Relaxed point defects in TbRh2Sn (I4/mmm)

Each is one defect in a periodic cell, named by the atoms that it adds and removes. Nearby atoms may have rearranged, and its site needn't be the most stable one. Unless it was free, the lattice is the bulk crystal's, which may come from another functional.

One Rh vacancy (Rh23Sn12Tb12), relaxed in r2SCAN:
47
Lattice="4.5042 -4.5042 7.1159 -4.5042 4.5042 7.1159 -13.5126 0 0" pbc="T T T"
Rh -2.326 -0.057 1.76
Rh -11.189 -0.036 1.775
Rh -6.757 0.009 1.789
Sn 0.013 -0.026 3.546
Tb -6.769 -2.241 3.57
Sn -9.016 0.007 3.565
Sn -4.507 0.011 3.565
Tb -6.756 2.252 3.589
Rh -0.001 -2.255 5.329
Rh -4.503 -2.249 5.329
Rh -11.247 0.014 5.336
Rh -2.25 0.021 5.295
Rh -9.053 2.203 5.339
Rh -13.513 2.252 5.294
Rh -4.459 2.301 5.339
Rh -9.008 -2.252 5.374
Rh -6.771 0.005 5.371
Sn -6.711 -2.253 7.122
Sn -2.252 -2.252 7.098
Sn 2.207 -2.251 7.122
Tb -4.473 0.025 7.099
Tb -0.022 0.005 7.098
Sn -11.269 2.23 7.108
Sn -15.756 2.274 7.108
Sn -6.756 2.252 7.106
Tb -9.04 4.479 7.099
Tb -9.001 -4.432 7.221
Tb -9.016 -0.073 7.221
Rh -0.033 -2.263 8.89
Rh -4.471 -2.241 8.89
Rh -11.332 0.036 8.891
Rh -2.252 -0.009 8.905
Rh -6.682 0.057 8.876
Rh -9.045 2.237 8.893
Rh -13.513 2.252 8.893
Rh -4.468 2.268 8.893
Tb -11.201 -2.252 10.562
Tb -6.816 -2.253 10.562
Sn -9.022 0.026 10.662
Sn -4.502 -0.011 10.681
Sn 0.008 -0.007 10.681
Tb -15.752 2.241 10.686
Tb -6.756 2.252 10.659
Rh -6.759 -0.021 12.411
Rh -11.274 -0.014 12.452
Rh -2.237 -0.005 12.487
Tb -8.986 -0.005 14.214
